Relaxed structures: Fm-3m KBr(110) on R-3m RbHoSe2(10-14)

4 cells of KBr(110) on 3 of RbHoSe2(10-14), with [1-10] along [20-2-1]; the film is strained by +0.0% and −4.3% in the plane and +0.7% along its normal. The learned potential PET-MAD placed the film on the substrate, for up to three pairs of terminations. DFT then relaxed up to 6 Å on each side of the interface, with the rest of the substrate held and the rest of the film rigid, and the same atoms of each slab alone.

The interface (32 Br, 18 Ho, 32 K, 18 Rb and 36 Se atoms), relaxed in r2SCAN+rVV10:
136
Lattice="0 9.2543 0 -12.5285 0 0 0 0 50.4" pbc="T T F"
Se -12.527 2.468 7.572
Se -8.351 2.468 7.572
Se -4.175 2.468 7.572
Rb -10.435 8.978 7.561
Rb -6.259 8.978 7.561
Rb -2.083 8.978 7.561
Se -8.353 6.285 8.021
Se -4.177 6.285 8.021
Se 0 6.285 8.021
Ho -10.442 4.283 8.058
Ho -6.266 4.283 8.058
Ho -2.09 4.283 8.058
Se -10.441 4.351 10.818
Se -6.265 4.351 10.818
Se -2.089 4.351 10.818
Rb -8.352 1.654 10.887
Rb -4.176 1.654 10.887
Rb 0.001 1.654 10.887
Ho -8.354 6.362 10.904
Ho -4.178 6.362 10.904
Ho -0.002 6.362 10.904
Se -10.442 8.289 11.113
Se -6.266 8.289 11.113
Se -2.089 8.289 11.113
Se -8.352 6.275 13.815
Se -4.176 6.275 13.815
Se 0 6.275 13.815
Rb -10.441 3.6 14.035
Rb -6.264 3.6 14.035
Rb -2.088 3.6 14.035
Ho -10.441 8.228 14.035
Ho -6.264 8.228 14.035
Ho -2.088 8.228 14.035
Se -8.352 0.926 14.255
Se -4.176 0.926 14.255
Se 0 0.926 14.255
Se -10.441 8.159 16.902
Se -6.264 8.159 16.902
Se -2.088 8.159 16.902
Ho -8.352 0.858 17.122
Ho -4.176 0.858 17.122
Ho 0 0.858 17.122
Rb -8.352 5.485 17.122
Rb -4.176 5.485 17.122
Rb 0 5.485 17.122
Se -10.441 2.811 17.342
Se -6.264 2.811 17.342
Se -2.088 2.811 17.342
Se -12.527 0.791 19.973
Se -8.335 0.792 20.036
Se -4.188 0.792 20.036
Ho -10.405 2.713 20.193
Ho -2.118 2.715 20.189
Se -12.523 4.699 20.177
Rb -10.398 7.397 20.195
Rb -2.122 7.395 20.182
Ho -6.262 2.744 20.305
Rb -6.262 7.385 20.416
Se -8.345 4.692 20.503
Se -4.181 4.694 20.492
Ho -12.526 4.79 22.836
Se -10.556 2.752 23.049
Se -1.967 2.756 23.039
Rb -0.013 0.099 23.206
Se -6.256 2.738 23.239
Ho -8.459 4.694 23.347
Ho -4.054 4.699 23.333
Rb -4.063 0.093 23.547
Se -10.531 6.588 23.504
Se -1.991 6.59 23.477
Rb -8.443 0.09 23.554
Se -6.255 6.456 23.859
Br -9.24 4.048 26.267
Br -3.219 4.065 26.264
K -12.442 7.746 26.317
K -12.49 3.446 26.351
K -6.228 3.683 26.566
K -6.186 8.133 26.68
Br -9.352 8.596 26.702
Br -3.013 8.622 26.672
Br -12.465 1.347 28.767
K -9.341 1.572 28.842
K -3.063 1.577 28.839
Br -12.466 5.809 28.779
K -9.335 6.133 28.793
K -3.065 6.148 28.779
Br -6.2 1.409 28.858
Br -6.2 5.97 28.954
K -12.463 3.75 31.183
Br -9.331 3.75 31.183
K -6.199 3.75 31.183
Br -3.067 3.75 31.183
K -12.463 8.377 31.183
Br -9.331 8.377 31.183
K -6.199 8.377 31.183
Br -3.067 8.377 31.183
Br -12.463 1.436 33.513
K -9.331 1.436 33.513
Br -6.199 1.436 33.513
K -3.067 1.436 33.513
Br -12.463 6.063 33.513
K -9.331 6.063 33.513
Br -6.199 6.063 33.513
K -3.067 6.063 33.513
K -12.463 3.75 35.843
Br -9.331 3.75 35.843
K -6.199 3.75 35.843
Br -3.067 3.75 35.843
K -12.463 8.377 35.843
Br -9.331 8.377 35.843
K -6.199 8.377 35.843
Br -3.067 8.377 35.843
Br -12.463 1.436 38.173
K -9.331 1.436 38.173
Br -6.199 1.436 38.173
K -3.067 1.436 38.173
Br -12.463 6.063 38.173
K -9.331 6.063 38.173
Br -6.199 6.063 38.173
K -3.067 6.063 38.173
K -12.461 3.752 40.541
Br -9.324 3.751 40.505
K -6.197 3.752 40.541
Br -3.059 3.751 40.505
K -12.461 8.379 40.541
Br -9.324 8.378 40.505
K -6.197 8.379 40.541
Br -3.059 8.378 40.505
K -9.334 1.434 42.744
K -3.07 1.434 42.744
K -9.334 6.061 42.744
K -3.07 6.061 42.744
Br -12.464 1.441 42.808
Br -6.2 1.441 42.808
Br -12.464 6.068 42.808
Br -6.2 6.068 42.808

The strained slab of Fm-3m KBr(110) alone (32 Br and 32 K atoms), relaxed in r2SCAN+rVV10:
64
Lattice="0 9.2543 0 -12.5285 0 0 0 0 30.24" pbc="T T F"
Br -9.343 3.742 6.988
Br -3.082 3.732 6.985
Br -9.304 8.376 6.989
Br -3.037 8.355 6.987
K -12.485 3.749 7.066
K -6.214 3.756 7.067
K -12.435 8.375 7.067
K -6.174 8.385 7.065
Br -12.459 1.435 9.309
K -9.323 1.427 9.255
Br -6.192 1.441 9.308
K -3.063 1.421 9.25
K -3.062 6.046 9.258
Br -12.454 6.061 9.309
K -9.324 6.055 9.252
Br -6.191 6.07 9.308
K -12.456 3.745 11.631
Br -9.324 3.745 11.631
K -6.191 3.745 11.631
Br -3.059 3.745 11.631
K -12.456 8.372 11.631
Br -9.324 8.372 11.631
K -6.191 8.372 11.631
Br -3.059 8.372 11.631
Br -12.456 1.431 13.96
K -9.324 1.431 13.96
Br -6.191 1.431 13.96
K -3.059 1.431 13.96
Br -12.456 6.059 13.96
K -9.324 6.059 13.96
Br -6.191 6.059 13.96
K -3.059 6.059 13.96
K -12.456 3.745 16.29
Br -9.324 3.745 16.29
K -6.191 3.745 16.29
Br -3.059 3.745 16.29
K -12.456 8.372 16.29
Br -9.324 8.372 16.29
K -6.191 8.372 16.29
Br -3.059 8.372 16.29
Br -12.456 1.431 18.62
K -9.324 1.431 18.62
Br -6.191 1.431 18.62
K -3.059 1.431 18.62
Br -12.456 6.059 18.62
K -9.324 6.059 18.62
Br -6.191 6.059 18.62
K -3.059 6.059 18.62
K -12.454 3.747 20.988
Br -9.316 3.746 20.952
K -6.189 3.747 20.988
Br -3.051 3.746 20.952
K -12.454 8.374 20.988
Br -9.316 8.373 20.952
K -6.189 8.374 20.988
Br -3.051 8.373 20.952
K -9.326 1.429 23.191
K -3.062 1.429 23.191
K -9.326 6.056 23.191
K -3.062 6.056 23.191
Br -12.456 1.436 23.255
Br -6.192 1.436 23.255
Br -12.456 6.063 23.255
Br -6.192 6.063 23.255
